Relaxed structures from a DFT study of a Si dangling bond (backed by two C and one N) near the interface of nitrided SiO2 on 4H-SiC(11-20)

They can include metastable forms and reference structures, such as a clean host or a free molecule. Learned potentials proposed many of the starting structures, and made any amorphous part.

A reaction's end (C68H6N13O60Si107, net moment 1 μB), relaxed in r2SCAN:
254
Lattice="10.6618 0 0 0 10.0772 0 0.2082 1.0451 27.3764" pbc="T T T"
C 2.746 2.099 0.517
Si 2.646 0.165 0.595
Si 7.999 0.404 0.74
Si 9.92 5.43 0.694
Si 6.189 7.829 0.719
C 6.292 9.704 0.705
Si 6.263 2.865 0.794
N 0.846 4.72 0.824
Si 4.591 5.297 0.783
Si 0.922 7.85 0.776
N 0.994 9.623 0.837
N 7.871 2.17 0.895
Si 1.081 2.976 0.895
N 6.218 4.619 0.895
N 4.617 7.054 0.894
N 9.979 7.172 0.893
C 8.926 4.683 2.132
C 3.614 9.664 2.13
Si 0.072 0.244 2.184
Si 5.363 0.285 2.207
C 10.672 2.121 2.171
C 5.331 2.166 2.245
Si 3.522 2.785 2.198
Si 8.904 2.789 2.206
C 3.602 4.677 2.223
Si 1.819 5.25 2.211
Si 7.156 5.297 2.209
C 1.865 7.16 2.216
C 7.193 7.184 2.158
Si 3.636 7.759 2.209
Si 8.963 7.817 2.192
C 8.954 9.712 2.16
Si 2.72 0.228 3.718
Si 8.062 0.263 3.742
C 2.704 2.114 3.745
Si 0.943 2.78 3.709
Si 9.821 5.299 3.739
Si 6.289 7.813 3.74
C 0.938 9.693 3.744
C 6.28 9.705 3.732
C 8.051 2.164 3.76
Si 6.256 2.78 3.767
C 0.926 4.668 3.763
C 6.283 4.672 3.768
Si 4.497 5.291 3.765
C 4.512 7.19 3.769
C 9.824 7.199 3.751
Si 0.957 7.801 3.754
Si 0.061 0.258 5.285
Si 5.39 0.251 5.278
C 0.056 2.149 5.279
C 5.38 2.145 5.297
Si 3.6 2.758 5.28
Si 8.944 2.773 5.294
C 3.603 4.651 5.292
C 8.937 4.663 5.281
Si 1.823 5.286 5.291
Si 7.163 5.292 5.296
C 1.84 7.182 5.292
C 7.172 7.189 5.279
Si 3.617 7.806 5.296
Si 8.947 7.813 5.289
C 3.612 9.691 5.272
C 8.944 9.702 5.28
C 2.716 2.143 6.828
C 8.049 2.148 6.834
Si 0.939 2.767 6.82
Si 6.272 2.772 6.827
C 0.942 4.655 6.831
C 6.273 4.66 6.833
Si 4.495 5.285 6.829
Si 9.832 5.29 6.82
C 4.503 7.181 6.833
C 9.835 7.185 6.824
Si 0.949 7.808 6.824
Si 6.279 7.809 6.818
C 0.946 9.696 6.83
C 6.277 9.697 6.817
Si 2.721 10.327 6.818
Si 8.054 10.331 6.822
C 5.381 2.146 8.36
C 10.714 2.142 8.365
Si 3.604 2.768 8.368
Si 8.938 2.767 8.371
C 3.607 4.657 8.367
C 8.939 4.656 8.363
Si 1.831 5.285 8.363
Si 7.165 5.291 8.364
C 1.839 7.182 8.358
C 7.171 7.184 8.352
Si 3.615 7.807 8.367
Si 8.947 7.806 8.358
C 3.61 9.697 8.363
C 8.944 9.695 8.362
Si 5.387 10.33 8.352
Si 10.721 10.327 8.373
C 2.713 2.143 9.918
C 8.044 2.143 9.915
Si 0.933 2.761 9.906
Si 6.267 2.771 9.894
C 0.94 4.651 9.902
C 6.274 4.66 9.903
Si 4.499 5.289 9.899
Si 9.825 5.282 9.902
C 4.511 7.186 9.907
C 9.84 7.178 9.893
Si 0.957 7.802 9.893
Si 6.287 7.809 9.887
C 0.948 9.692 9.925
C 6.28 9.696 9.884
Si 2.724 10.324 9.911
Si 8.057 10.327 9.901
C 10.706 2.136 11.446
C 5.384 2.155 11.428
C 8.925 4.647 11.45
C 3.62 4.663 11.439
Si 1.835 5.274 11.431
Si 7.153 5.293 11.44
C 1.851 7.181 11.418
C 7.18 7.189 11.419
Si 3.632 7.806 11.449
Si 8.967 7.806 11.427
C 8.942 9.698 11.445
Si 5.4 10.33 11.415
Si 3.594 2.771 11.458
Si 8.922 2.753 11.464
C 3.613 9.703 11.459
Si 10.72 10.315 11.476
C 2.668 2.149 13.042
C 8.021 2.131 13.045
Si 0.892 2.727 13.013
Si 6.253 2.777 12.982
C 0.933 4.631 12.981
C 6.267 4.667 13.021
Si 4.483 5.295 12.999
Si 9.846 5.289 12.959
C 4.555 7.178 13.017
C 9.89 7.176 12.961
Si 0.998 7.794 12.974
Si 6.321 7.803 12.976
C 6.295 9.698 12.955
Si 2.708 10.342 13.007
Si 8.072 10.304 13.012
C 0.953 9.682 13.079
N 2.015 7.111 14.243
N 10.577 2.009 14.331
N 5.227 2.148 14.262
N 3.494 4.63 14.318
N 7.324 7.143 14.28
Si 1.883 5.375 14.413
Si 8.938 7.821 14.439
N 9.011 9.584 14.352
Si 5.349 10.461 14.372
Si 8.993 2.769 14.54
Si 3.645 2.878 14.468
C 8.999 4.672 14.547
Si 7.243 5.384 14.467
Si 3.592 7.825 14.478
C 3.652 9.691 14.486
Si 10.601 10.332 14.561
H 3.142 10.046 15.391
O 6.349 10.121 15.586
O 0.92 5.159 15.734
H 8.414 2.277 15.809
O 6.47 4.931 15.817
O 9.642 7.113 15.754
Si 9.98 5.502 15.914
O 4.19 7.316 15.904
O 3.147 2.519 15.998
O 0.446 9.891 16.078
O 4.159 4.678 17.134
Si 5.742 5.044 17.234
Si 6.396 10.009 17.164
Si 3.338 3.316 17.412
O 9.538 5.05 17.409
Si 4.638 7.589 17.427
O 5.139 9.111 17.629
O 7.777 9.325 17.585
Si 0.531 9.97 17.707
O 6.418 1.4 17.791
O 5.837 6.559 17.78
O 0.374 1.444 18.111
O 1.902 3.575 18.079
O 6.408 3.992 18.26
O 1.959 9.449 18.269
O 4.22 2.497 18.512
O 3.415 7.332 18.454
O 10.086 9.138 18.571
Si 5.828 2.557 18.72
Si 0.942 2.653 18.998
Si 9.873 5.015 18.986
Si 8.531 9.271 19.004
O 0.429 6.045 19.312
Si 2.744 8.509 19.331
O 10.33 3.535 19.453
O 7.896 8.01 19.792
O 8.62 5.476 19.915
O 8.266 10.574 19.944
O 3.951 9.3 20.057
O 1.819 2.124 20.249
O 6.3 2.315 20.234
O 1.78 7.917 20.496
Si 0.659 6.791 20.733
Si 8.43 6.853 20.768
Si 7.205 1.187 20.962
O 9.897 7.387 21.246
Si 4.566 9.751 21.475
O 6.149 10.127 21.465
Si 2.36 1.811 21.719
O 3.743 1.007 21.847
O 1.049 5.714 21.892
O 7.456 6.618 22.028
O 8.064 1.942 22.119
O 1.171 0.976 22.454
O 4.299 8.552 22.526
O 2.68 3.16 22.573
O 9.698 4.099 22.635
O 7.011 4.203 22.921
Si 8.334 3.264 23.022
Si 0.192 5.146 23.141
Si 6.832 5.779 23.28
O 5.292 6.272 23.542
Si 4.917 7.847 23.839
O 10.195 6.321 24.006
Si 1.043 10.831 24.048
Si 2.388 3.38 24.142
O 6.367 8.498 24.065
O 1.238 4.516 24.211
O 1.922 9.575 24.5
O 10.161 10.734 24.456
O 8.6 2.781 24.559
O 7.686 5.964 24.654
O 1.696 2.055 24.78
O 8.874 8.251 25.007
O 7.549 10.506 24.952
O 3.642 3.757 25.06
Si 9.081 6.656 25.111
O 3.977 8.174 25.125
Si 8.873 1.308 25.169
Si 7.415 8.921 25.186
Si 2.837 9.146 25.77
H 0.501 4.145 25.913
H 0.403 2.611 26.507
Si 4.068 3.986 26.615
O 9.498 6.129 26.585
O 6.925 8.418 26.629
O 3.388 10.458 26.607
N 0.254 3.591 26.738
O 9.129 1.308 26.76
O 5.625 3.483 26.817
O 4.119 5.616 26.846
O 1.843 8.367 26.778
H 9.912 3.707 26.898
H 5.961 11.099 27.192

A reaction's end (C68H6N13O60Si107, net moment 1 μB), relaxed in r2SCAN:
254
Lattice="10.6618 0 0 0 10.0772 0 0.2082 1.0451 27.3764" pbc="T T T"
Si 2.632 0.183 0.617
C 2.718 2.14 0.585
Si 8.003 0.402 0.734
Si 0.951 2.901 0.672
Si 9.947 5.405 0.698
Si 6.196 7.824 0.719
C 6.291 9.697 0.715
Si 6.262 2.859 0.794
Si 4.582 5.293 0.79
Si 0.932 7.856 0.788
N 7.853 2.155 0.914
N 6.208 4.613 0.909
N 0.866 4.659 0.88
N 4.622 7.046 0.916
N 10.005 7.153 0.911
N 0.998 9.622 0.864
C 8.929 4.677 2.133
C 3.613 9.667 2.144
Si 0.073 0.258 2.192
Si 5.37 0.272 2.215
C 0.048 2.146 2.177
Si 3.58 2.753 2.219
Si 8.915 2.784 2.189
C 3.578 4.652 2.235
Si 1.814 5.286 2.224
Si 7.16 5.293 2.21
C 1.871 7.167 2.236
C 7.201 7.182 2.163
Si 3.643 7.762 2.221
Si 8.975 7.812 2.194
C 8.959 9.714 2.166
C 5.346 2.155 2.26
Si 2.715 0.229 3.728
Si 8.065 0.26 3.746
C 2.693 2.128 3.747
Si 9.818 5.292 3.74
Si 6.295 7.808 3.745
C 6.283 9.7 3.741
C 8.06 2.162 3.763
Si 0.917 2.763 3.753
Si 6.268 2.777 3.777
C 0.932 4.657 3.77
C 6.281 4.67 3.772
Si 4.49 5.283 3.776
C 4.514 7.184 3.779
C 9.826 7.194 3.762
Si 0.954 7.805 3.771
C 0.935 9.696 3.757
Si 5.391 0.248 5.286
Si 0.057 0.25 5.3
C 0.047 2.143 5.301
C 5.379 2.144 5.303
Si 3.598 2.76 5.292
Si 8.936 2.771 5.303
C 3.601 4.65 5.305
C 8.935 4.66 5.287
Si 1.823 5.284 5.303
Si 7.16 5.292 5.303
C 1.838 7.181 5.304
C 7.172 7.187 5.288
Si 3.617 7.806 5.304
Si 8.946 7.81 5.298
C 3.611 9.695 5.279
C 8.941 9.699 5.29
C 2.713 2.142 6.837
C 8.045 2.146 6.842
Si 0.937 2.766 6.838
Si 6.267 2.77 6.838
C 0.938 4.654 6.841
C 6.271 4.659 6.84
Si 4.493 5.285 6.84
Si 9.827 5.289 6.83
C 4.501 7.182 6.842
C 9.833 7.183 6.834
Si 0.947 7.806 6.837
Si 6.277 7.808 6.826
C 0.944 9.694 6.842
C 6.274 9.696 6.826
Si 2.719 10.325 6.829
Si 8.052 10.329 6.831
C 5.378 2.145 8.369
C 10.71 2.141 8.377
Si 3.601 2.767 8.379
Si 8.934 2.766 8.381
C 3.603 4.656 8.376
C 8.936 4.655 8.37
Si 1.827 5.286 8.375
Si 7.161 5.29 8.373
C 1.837 7.181 8.368
C 7.168 7.183 8.36
Si 3.612 7.807 8.377
Si 8.944 7.806 8.368
C 3.607 9.696 8.372
C 8.941 9.695 8.371
Si 5.385 10.328 8.362
Si 10.717 10.325 8.386
C 2.709 2.142 9.926
C 8.04 2.143 9.923
Si 0.929 2.76 9.919
Si 6.263 2.77 9.904
C 0.936 4.65 9.911
C 6.27 4.659 9.91
Si 4.496 5.288 9.91
Si 9.821 5.282 9.911
C 4.508 7.185 9.915
C 9.837 7.177 9.901
Si 0.953 7.801 9.905
Si 6.284 7.808 9.897
C 0.945 9.691 9.936
C 6.276 9.696 9.892
Si 2.721 10.323 9.921
Si 8.054 10.325 9.911
C 5.379 2.154 11.435
C 3.616 4.663 11.447
Si 1.83 5.274 11.442
Si 7.148 5.292 11.449
C 1.847 7.181 11.428
C 7.176 7.189 11.427
Si 8.963 7.806 11.437
Si 5.396 10.329 11.424
C 10.701 2.135 11.455
Si 3.59 2.771 11.468
Si 8.917 2.752 11.474
C 8.921 4.647 11.456
Si 3.628 7.805 11.458
C 3.609 9.702 11.467
C 8.938 9.697 11.454
Si 10.716 10.315 11.488
C 2.663 2.149 13.05
Si 0.888 2.727 13.024
Si 6.248 2.776 12.992
C 0.928 4.631 12.988
C 6.262 4.666 13.028
Si 4.477 5.295 13.008
Si 9.841 5.288 12.967
C 4.551 7.177 13.021
C 9.886 7.176 12.969
Si 0.993 7.794 12.985
Si 6.317 7.803 12.985
C 6.291 9.697 12.962
Si 2.703 10.342 13.017
Si 8.068 10.303 13.022
C 8.016 2.131 13.052
C 0.949 9.682 13.09
N 10.572 2.01 14.338
N 5.221 2.147 14.268
N 3.488 4.63 14.324
N 2.012 7.111 14.252
N 7.319 7.143 14.286
Si 1.877 5.375 14.423
Si 8.933 7.822 14.449
N 9.007 9.584 14.36
Si 5.345 10.46 14.381
Si 8.987 2.77 14.548
Si 3.639 2.877 14.479
C 8.993 4.672 14.549
Si 7.237 5.383 14.476
Si 3.59 7.824 14.484
C 3.648 9.69 14.494
Si 10.597 10.334 14.576
H 3.138 10.043 15.4
O 6.349 10.12 15.589
O 0.91 5.158 15.74
H 8.407 2.278 15.817
O 6.464 4.929 15.823
O 9.637 7.112 15.76
Si 9.969 5.499 15.92
O 4.2 7.307 15.898
O 3.138 2.517 16.005
O 0.442 9.899 16.092
O 4.153 4.673 17.134
Si 5.735 5.039 17.243
Si 6.393 10.008 17.169
Si 3.328 3.315 17.421
O 9.505 5.033 17.401
Si 4.632 7.584 17.427
O 5.135 9.106 17.623
O 7.777 9.332 17.587
Si 0.527 9.98 17.725
O 6.403 1.4 17.79
O 5.829 6.554 17.788
O 0.365 1.452 18.129
O 1.891 3.579 18.081
O 6.399 3.986 18.266
O 1.959 9.463 18.279
O 3.392 7.328 18.43
O 4.209 2.494 18.518
O 10.081 9.139 18.578
Si 5.817 2.552 18.728
Si 0.934 2.666 19.014
Si 9.848 5.025 18.978
Si 8.524 9.273 19.011
O 0.389 6.083 19.264
Si 2.739 8.501 19.329
O 10.322 3.555 19.455
O 7.866 8.017 19.788
O 8.597 5.486 19.91
O 8.267 10.581 19.945
O 3.969 9.25 20.057
O 6.29 2.306 20.238
O 1.81 2.147 20.264
O 1.767 7.913 20.485
Si 0.625 6.803 20.7
Si 8.408 6.862 20.768
Si 7.201 1.182 20.967
O 9.874 7.416 21.221
Si 4.574 9.736 21.468
O 6.158 10.107 21.456
Si 2.372 1.808 21.725
O 3.757 1 21.8
O 0.988 5.689 21.821
O 7.447 6.615 22.035
O 8.043 1.94 22.13
O 1.194 0.936 22.44
O 4.305 8.562 22.547
O 2.717 3.131 22.595
O 9.659 4.1 22.628
O 6.988 4.204 22.943
Si 8.31 3.263 23.035
Si 10.835 5.137 23.111
Si 6.833 5.782 23.299
O 5.296 6.278 23.578
H 2.592 6.745 23.597
Si 4.925 7.856 23.858
O 10.194 6.334 23.969
Si 1.048 10.813 24.036
O 1.244 4.522 24.124
O 6.391 8.485 24.059
Si 2.357 3.379 24.156
O 10.161 10.742 24.441
O 1.907 9.549 24.523
O 8.577 2.778 24.57
O 7.706 5.965 24.665
O 1.728 2.014 24.756
O 7.553 10.501 24.948
O 8.892 8.254 25.025
O 3.608 3.756 25.091
Si 9.11 6.656 25.102
Si 8.877 1.308 25.169
O 4.032 8.242 25.169
Si 7.429 8.917 25.185
Si 2.851 9.176 25.785
H 0.369 2.622 26.337
H 10.138 4.023 26.382
N 0.354 3.587 26.617
Si 4.03 4.002 26.629
O 9.534 6.147 26.585
O 6.924 8.417 26.63
O 3.38 10.504 26.624
O 9.118 1.266 26.762
O 5.586 3.483 26.844
O 1.886 8.378 26.812
O 4.104 5.631 26.857
H 5.96 11.089 27.201

A reaction's end (C68H6N13O60Si107, net moment 1 μB), relaxed in r2SCAN:
254
Lattice="10.6618 0 0 0 10.0772 0 0.2082 1.0451 27.3764" pbc="T T T"
C 2.742 2.099 0.511
Si 2.642 0.166 0.589
Si 7.995 0.404 0.734
Si 9.916 5.43 0.688
Si 6.185 7.829 0.713
C 6.287 9.704 0.7
Si 6.259 2.866 0.788
N 0.841 4.72 0.819
Si 4.587 5.297 0.777
Si 0.918 7.85 0.771
N 0.99 9.624 0.831
N 7.866 2.17 0.889
Si 1.077 2.976 0.89
N 6.213 4.619 0.889
N 4.613 7.054 0.888
N 9.975 7.172 0.887
C 8.922 4.683 2.126
C 3.61 9.664 2.125
Si 0.068 0.244 2.179
Si 5.359 0.285 2.202
C 10.668 2.121 2.165
C 5.327 2.166 2.239
Si 3.518 2.785 2.193
Si 8.9 2.789 2.201
C 3.598 4.677 2.217
Si 1.815 5.249 2.205
Si 7.151 5.297 2.203
C 1.861 7.16 2.211
C 7.189 7.184 2.152
Si 3.632 7.758 2.204
Si 8.959 7.817 2.186
C 8.949 9.712 2.154
Si 2.716 0.228 3.713
Si 8.058 0.263 3.736
C 2.7 2.114 3.74
Si 0.939 2.78 3.703
Si 9.817 5.299 3.734
C 9.82 7.199 3.745
Si 0.953 7.801 3.748
Si 6.285 7.813 3.734
C 0.934 9.693 3.738
C 6.276 9.705 3.726
C 8.047 2.164 3.755
Si 6.252 2.78 3.761
C 0.922 4.668 3.758
C 6.279 4.673 3.762
Si 4.493 5.291 3.759
C 4.508 7.19 3.764
Si 0.057 0.259 5.279
Si 5.386 0.251 5.273
C 0.051 2.15 5.273
C 5.376 2.145 5.291
Si 3.596 2.758 5.275
Si 8.94 2.774 5.289
C 3.599 4.651 5.287
C 8.932 4.663 5.275
Si 1.819 5.286 5.285
Si 7.159 5.292 5.291
C 1.836 7.182 5.286
C 7.168 7.189 5.274
Si 3.613 7.807 5.29
Si 8.943 7.814 5.283
C 3.608 9.691 5.266
C 8.94 9.702 5.275
C 2.712 2.143 6.822
C 8.045 2.148 6.828
Si 0.935 2.767 6.814
Si 6.268 2.772 6.822
C 0.938 4.656 6.826
C 6.269 4.66 6.827
Si 4.491 5.285 6.823
Si 9.828 5.29 6.815
C 4.499 7.181 6.828
C 9.831 7.185 6.819
Si 0.945 7.808 6.818
Si 6.274 7.809 6.812
C 0.942 9.696 6.824
C 6.273 9.698 6.812
Si 2.717 10.327 6.812
Si 8.05 10.332 6.816
C 7.167 7.184 8.346
Si 5.383 10.33 8.347
C 5.377 2.147 8.355
C 10.71 2.143 8.36
Si 3.6 2.768 8.362
Si 8.934 2.767 8.366
C 3.603 4.657 8.362
C 8.935 4.657 8.357
Si 1.826 5.286 8.358
Si 7.161 5.291 8.358
C 1.835 7.182 8.352
Si 3.611 7.808 8.361
Si 8.943 7.807 8.353
C 3.606 9.697 8.358
C 8.94 9.696 8.357
Si 10.717 10.327 8.367
C 2.709 2.143 9.912
C 8.04 2.144 9.909
Si 0.929 2.762 9.901
Si 6.263 2.771 9.888
C 0.935 4.651 9.897
C 6.27 4.66 9.897
Si 4.495 5.289 9.894
Si 9.821 5.283 9.896
C 4.507 7.186 9.902
C 9.836 7.178 9.887
Si 0.953 7.802 9.887
Si 6.283 7.809 9.882
C 0.944 9.692 9.92
C 6.275 9.697 9.878
Si 2.72 10.324 9.905
Si 8.053 10.327 9.896
C 10.702 2.136 11.441
C 5.38 2.155 11.422
C 8.921 4.648 11.444
C 3.616 4.664 11.434
Si 1.831 5.274 11.426
Si 7.149 5.293 11.434
C 1.847 7.182 11.413
C 7.176 7.19 11.414
Si 3.628 7.806 11.444
Si 8.963 7.806 11.421
C 8.938 9.698 11.439
Si 5.396 10.33 11.409
Si 3.59 2.772 11.452
Si 8.918 2.753 11.459
C 3.609 9.703 11.453
Si 10.716 10.316 11.47
C 6.291 9.698 12.95
C 2.664 2.15 13.037
C 8.017 2.132 13.039
Si 0.888 2.727 13.008
Si 6.249 2.777 12.977
C 0.929 4.631 12.975
C 6.263 4.667 13.015
Si 4.479 5.296 12.993
Si 9.842 5.289 12.953
C 4.551 7.178 13.011
C 9.886 7.176 12.956
Si 0.994 7.794 12.969
Si 6.317 7.803 12.971
Si 2.704 10.342 13.001
Si 8.068 10.304 13.006
C 0.949 9.682 13.074
N 2.011 7.112 14.238
N 10.573 2.009 14.325
N 5.223 2.148 14.256
N 3.49 4.631 14.312
N 7.32 7.144 14.274
N 9.007 9.585 14.347
Si 1.879 5.376 14.407
Si 8.934 7.822 14.433
Si 5.345 10.462 14.366
Si 8.989 2.77 14.534
Si 3.641 2.878 14.463
C 8.995 4.673 14.542
Si 7.239 5.384 14.461
Si 3.588 7.826 14.473
C 3.648 9.691 14.48
Si 10.597 10.333 14.555
H 3.138 10.047 15.385
O 6.345 10.121 15.581
O 0.916 5.16 15.729
O 9.639 7.114 15.748
H 8.41 2.278 15.804
O 6.465 4.931 15.81
Si 9.975 5.503 15.908
O 4.186 7.317 15.899
O 3.143 2.52 15.993
O 0.442 9.891 16.072
O 4.155 4.679 17.128
Si 5.739 5.045 17.228
Si 6.392 10.01 17.159
Si 3.334 3.318 17.406
O 9.533 5.05 17.403
Si 4.635 7.589 17.422
O 5.136 9.112 17.624
O 7.774 9.327 17.58
Si 0.528 9.97 17.701
O 6.413 1.401 17.784
O 5.835 6.559 17.773
O 0.372 1.444 18.106
O 1.897 3.576 18.073
O 6.404 3.993 18.254
O 1.955 9.447 18.261
O 3.413 7.331 18.45
O 4.216 2.498 18.506
O 10.082 9.139 18.566
Si 5.824 2.558 18.714
Si 0.938 2.654 18.992
Si 9.869 5.016 18.979
Si 8.527 9.271 18.999
O 0.425 6.045 19.307
Si 2.74 8.508 19.326
O 10.325 3.535 19.445
O 7.892 8.011 19.785
O 8.615 5.477 19.908
O 8.262 10.575 19.938
O 3.946 9.301 20.052
O 1.815 2.127 20.244
O 6.296 2.316 20.228
O 1.776 7.916 20.49
Si 0.654 6.791 20.727
Si 8.426 6.853 20.762
Si 7.201 1.187 20.956
O 9.893 7.387 21.24
Si 4.561 9.752 21.469
O 6.145 10.127 21.458
Si 2.356 1.813 21.713
O 3.74 1.01 21.841
O 1.044 5.713 21.886
O 7.452 6.618 22.022
O 8.059 1.943 22.114
O 1.169 0.976 22.448
O 4.294 8.553 22.521
O 2.676 3.161 22.568
O 9.692 4.1 22.63
O 7.006 4.204 22.916
Si 8.328 3.265 23.016
Si 0.186 5.146 23.135
Si 6.827 5.78 23.274
O 5.287 6.273 23.536
Si 4.913 7.848 23.833
O 10.19 6.322 23.999
Si 1.039 10.831 24.042
Si 2.383 3.38 24.137
O 6.363 8.499 24.058
O 1.232 4.516 24.205
O 10.157 10.736 24.449
O 1.917 9.575 24.495
O 8.595 2.782 24.554
O 7.682 5.965 24.648
O 1.693 2.055 24.775
O 7.545 10.507 24.946
O 8.869 8.252 25.002
O 3.636 3.758 25.055
Si 9.077 6.656 25.105
O 3.973 8.175 25.119
Si 8.869 1.309 25.163
Si 7.41 8.921 25.181
Si 2.833 9.146 25.764
H 0.496 4.148 25.909
H 0.404 2.613 26.497
Si 4.063 3.986 26.609
O 9.495 6.13 26.579
O 6.919 8.418 26.623
O 3.384 10.458 26.601
N 0.251 3.591 26.732
O 9.124 1.307 26.754
O 5.62 3.483 26.812
O 4.115 5.616 26.841
O 1.839 8.367 26.773
H 9.908 3.703 26.893
H 5.957 11.099 27.187
